Relaxed structures from a DFT study of WOI adsorbed on W(110)

They can include metastable forms and reference structures, such as a clean host or a free molecule. Learned potentials proposed many of the starting structures, and made any amorphous part.

A slab (IOW65), relaxed in rev-vdW-DF2 with the first 32 atoms held:
67
Lattice="10.9878 0 0 -3.6626 10.3594 0 0 0 22.5" pbc="T T F"
W 0 0 6
W 2.747 0 6
W 5.494 0 6
W 8.241 0 6
W -0.916 2.59 6
W 1.831 2.59 6
W 4.578 2.59 6
W 7.325 2.59 6
W -1.831 5.18 6
W 0.916 5.18 6
W 3.663 5.18 6
W 6.41 5.18 6
W -2.747 7.769 6
W 0 7.769 6
W 2.747 7.769 6
W 5.494 7.769 6
W 0.916 1.295 8.243
W 3.663 1.295 8.243
W 6.41 1.295 8.243
W 9.156 1.295 8.243
W 0 3.885 8.243
W 2.747 3.885 8.243
W 5.494 3.885 8.243
W 8.241 3.885 8.243
W -0.916 6.475 8.243
W 1.831 6.475 8.243
W 4.578 6.475 8.243
W 7.325 6.475 8.243
W -1.831 9.064 8.243
W 0.916 9.064 8.243
W 3.663 9.064 8.243
W 6.41 9.064 8.243
W 3.68 5.203 10.45
W 7.309 10.335 10.45
W 2.738 0.004 10.492
W 5.482 0.009 10.496
W 8.233 0.003 10.49
W -0.912 2.583 10.494
W 1.822 2.596 10.487
W 4.571 2.597 10.492
W 7.324 2.59 10.489
W -1.81 5.165 10.504
W 0.923 5.179 10.494
W 6.417 5.175 10.491
W -2.74 7.764 10.491
W -0.001 7.77 10.489
W 2.741 7.776 10.49
W 5.496 7.768 10.495
W 9.14 1.289 12.645
W 5.514 3.89 12.649
W 1.832 6.492 12.645
W 4.577 6.473 12.636
W -1.829 9.043 12.649
W 6.41 9.066 12.636
W 0.903 1.261 12.658
W 6.408 1.298 12.652
W 2.774 3.908 12.658
W 8.24 3.882 12.66
W -0.914 6.476 12.66
W 7.326 6.474 12.663
W 0.913 9.065 12.652
W 3.659 9.066 12.655
W 3.656 1.299 12.77
W -0.03 3.906 12.893
W 1.775 2.629 14.637
O 0.261 3.699 14.85
I 3.864 1.152 15.656

A slab (IOW65), relaxed in rev-vdW-DF2 with the first 32 atoms held:
67
Lattice="10.9878 0 0 -3.6626 10.3594 0 0 0 22.5" pbc="T T F"
W 0 0 6
W 2.747 0 6
W 5.494 0 6
W 8.241 0 6
W -0.916 2.59 6
W 1.831 2.59 6
W 4.578 2.59 6
W 7.325 2.59 6
W -1.831 5.18 6
W 0.916 5.18 6
W 3.663 5.18 6
W 6.41 5.18 6
W -2.747 7.769 6
W 0 7.769 6
W 2.747 7.769 6
W 5.494 7.769 6
W 0.916 1.295 8.243
W 3.663 1.295 8.243
W 6.41 1.295 8.243
W 9.156 1.295 8.243
W 0 3.885 8.243
W 2.747 3.885 8.243
W 5.494 3.885 8.243
W 8.241 3.885 8.243
W -0.916 6.475 8.243
W 1.831 6.475 8.243
W 4.578 6.475 8.243
W 7.325 6.475 8.243
W -1.831 9.064 8.243
W 0.916 9.064 8.243
W 3.663 9.064 8.243
W 6.41 9.064 8.243
W 1.815 2.552 10.442
W 5.488 0.007 10.502
W 8.227 0.011 10.499
W 4.567 2.586 10.488
W 7.315 2.596 10.498
W 10.064 2.59 10.484
W -1.829 5.183 10.488
W 0.92 5.176 10.493
W 3.655 5.196 10.478
W 6.414 5.199 10.476
W -2.734 7.767 10.494
W 0.029 7.753 10.509
W 2.758 7.769 10.498
W 5.511 7.791 10.461
W -0.914 10.345 10.487
W 7.324 10.355 10.497
W 0.918 1.296 12.632
W 2.689 3.849 12.613
W -0.026 3.874 12.645
W 8.252 3.891 12.647
W 3.664 9.073 12.649
W 6.409 9.059 12.64
W 3.658 1.288 12.69
W 6.439 1.308 12.698
W 9.157 1.303 12.663
W 5.49 3.927 12.697
W -0.902 6.467 12.663
W 4.605 6.48 12.683
W 7.348 6.472 12.654
W -1.825 9.061 12.658
W 0.931 9.055 12.657
W 1.822 6.48 12.925
W 3.628 5.06 14.605
O 2.188 6.214 14.87
I 5.027 2.413 15.149

A slab (IOW65), relaxed in rev-vdW-DF2 with the first 32 atoms held:
67
Lattice="10.9878 0 0 -3.6626 10.3594 0 0 0 22.5" pbc="T T F"
W 0 0 6
W 2.747 0 6
W 5.494 0 6
W 8.241 0 6
W -0.916 2.59 6
W 1.831 2.59 6
W 4.578 2.59 6
W 7.325 2.59 6
W -1.831 5.18 6
W 0.916 5.18 6
W 3.663 5.18 6
W 6.41 5.18 6
W -2.747 7.769 6
W 0 7.769 6
W 2.747 7.769 6
W 5.494 7.769 6
W 0.916 1.295 8.243
W 3.663 1.295 8.243
W 6.41 1.295 8.243
W 9.156 1.295 8.243
W 0 3.885 8.243
W 2.747 3.885 8.243
W 5.494 3.885 8.243
W 8.241 3.885 8.243
W -0.916 6.475 8.243
W 1.831 6.475 8.243
W 4.578 6.475 8.243
W 7.325 6.475 8.243
W -1.831 9.064 8.243
W 0.916 9.064 8.243
W 3.663 9.064 8.243
W 6.41 9.064 8.243
W 9.128 5.146 10.44
W 2.763 0.011 10.483
W 5.511 0.018 10.468
W -0.911 2.577 10.485
W 1.832 2.594 10.491
W 4.573 2.597 10.495
W 7.324 2.582 10.496
W 0.913 5.18 10.494
W 3.647 5.191 10.497
W 6.398 5.171 10.481
W 0.009 7.78 10.484
W 2.74 7.772 10.512
W 5.506 7.764 10.496
W 8.244 7.757 10.494
W 4.592 10.345 10.502
W -3.654 10.353 10.493
W 6.411 1.305 12.64
W 8.25 3.882 12.626
W -0.931 6.394 12.615
W 4.584 6.475 12.646
W 0.925 1.319 12.659
W 3.664 1.306 12.653
W 9.165 1.297 12.664
W 0.016 3.854 12.663
W 2.741 3.919 12.667
W 5.493 3.887 12.655
W 7.314 6.448 12.697
W -1.826 9.101 12.737
W 0.905 9.109 12.685
W 3.716 9.071 12.659
W 6.397 9.1 12.698
W 1.851 6.477 12.802
O 1.573 7.836 14.336
W -0.398 7.823 14.539
I 7.734 8.007 15.13

A slab (IOW65), relaxed in rev-vdW-DF2 with the first 32 atoms held:
67
Lattice="10.9878 0 0 -3.6626 10.3594 0 0 0 22.5" pbc="T T F"
W 0 0 6
W 2.747 0 6
W 5.494 0 6
W 8.241 0 6
W -0.916 2.59 6
W 1.831 2.59 6
W 4.578 2.59 6
W 7.325 2.59 6
W -1.831 5.18 6
W 0.916 5.18 6
W 3.663 5.18 6
W 6.41 5.18 6
W -2.747 7.769 6
W 0 7.769 6
W 2.747 7.769 6
W 5.494 7.769 6
W 0.916 1.295 8.243
W 3.663 1.295 8.243
W 6.41 1.295 8.243
W 9.156 1.295 8.243
W 0 3.885 8.243
W 2.747 3.885 8.243
W 5.494 3.885 8.243
W 8.241 3.885 8.243
W -0.916 6.475 8.243
W 1.831 6.475 8.243
W 4.578 6.475 8.243
W 7.325 6.475 8.243
W -1.831 9.064 8.243
W 0.916 9.064 8.243
W 3.663 9.064 8.243
W 6.41 9.064 8.243
W 2.74 0.005 10.505
W 5.479 0.007 10.499
W 1.808 2.569 10.482
W 4.58 2.587 10.478
W 7.318 2.591 10.484
W 10.056 2.565 10.458
W -1.825 5.179 10.493
W 0.938 5.189 10.487
W 3.667 5.22 10.459
W 6.417 5.179 10.483
W -2.74 7.769 10.491
W 0.024 7.756 10.508
W 2.745 7.785 10.48
W 5.502 7.778 10.496
W 4.569 10.357 10.492
W 7.321 10.354 10.49
W 9.144 1.301 12.632
W 2.842 3.901 12.592
W 4.576 6.482 12.62
W -1.834 9.053 12.644
W 3.644 9.055 12.65
W 0.897 1.32 12.735
W 3.686 1.274 12.726
W 6.394 1.297 12.667
W -0.066 3.866 12.663
W 5.532 3.885 12.657
W 8.207 3.889 12.669
W -0.958 6.466 12.662
W 7.324 6.475 12.663
W 0.911 9.055 12.661
W 6.406 9.07 12.651
W 1.813 6.47 12.905
W 1.492 4.168 14.642
O 1.647 6.022 14.84
I 2.191 1.491 15.335

A slab (IOW65), relaxed in rev-vdW-DF2 with the first 32 atoms held:
67
Lattice="10.9878 0 0 -3.6626 10.3594 0 0 0 22.5" pbc="T T F"
W 0 0 6
W 2.747 0 6
W 5.494 0 6
W 8.241 0 6
W -0.916 2.59 6
W 1.831 2.59 6
W 4.578 2.59 6
W 7.325 2.59 6
W -1.831 5.18 6
W 0.916 5.18 6
W 3.663 5.18 6
W 6.41 5.18 6
W -2.747 7.769 6
W 0 7.769 6
W 2.747 7.769 6
W 5.494 7.769 6
W 0.916 1.295 8.243
W 3.663 1.295 8.243
W 6.41 1.295 8.243
W 9.156 1.295 8.243
W 0 3.885 8.243
W 2.747 3.885 8.243
W 5.494 3.885 8.243
W 8.241 3.885 8.243
W -0.916 6.475 8.243
W 1.831 6.475 8.243
W 4.578 6.475 8.243
W 7.325 6.475 8.243
W -1.831 9.064 8.243
W 0.916 9.064 8.243
W 3.663 9.064 8.243
W 6.41 9.064 8.243
W 5.523 7.804 10.44
W 0.001 0.008 10.496
W 8.236 0.012 10.485
W 1.814 2.572 10.468
W 4.562 2.579 10.482
W 7.317 2.596 10.493
W 10.059 2.604 10.502
W 0.922 5.178 10.512
W 3.654 5.17 10.484
W 6.406 5.193 10.494
W 9.144 5.185 10.495
W -2.736 7.778 10.481
W 0.016 7.758 10.497
W 2.75 7.769 10.494
W -0.91 10.352 10.495
W 1.831 10.356 10.491
W 0.914 1.285 12.64
W -0.921 6.474 12.646
W 4.593 6.555 12.615
W 6.4 9.067 12.626
W 3.661 1.284 12.653
W 6.401 1.271 12.659
W 9.148 1.292 12.664
W 2.758 3.84 12.685
W 5.489 3.848 12.737
W 8.254 3.849 12.698
W -0.053 3.878 12.659
W 7.336 6.501 12.697
W 0.922 9.03 12.667
W -1.831 9.062 12.655
W 3.647 9.096 12.663
W 1.811 6.473 12.802
O 2.09 5.115 14.336
W 4.06 5.126 14.538
I 6.915 4.941 15.13
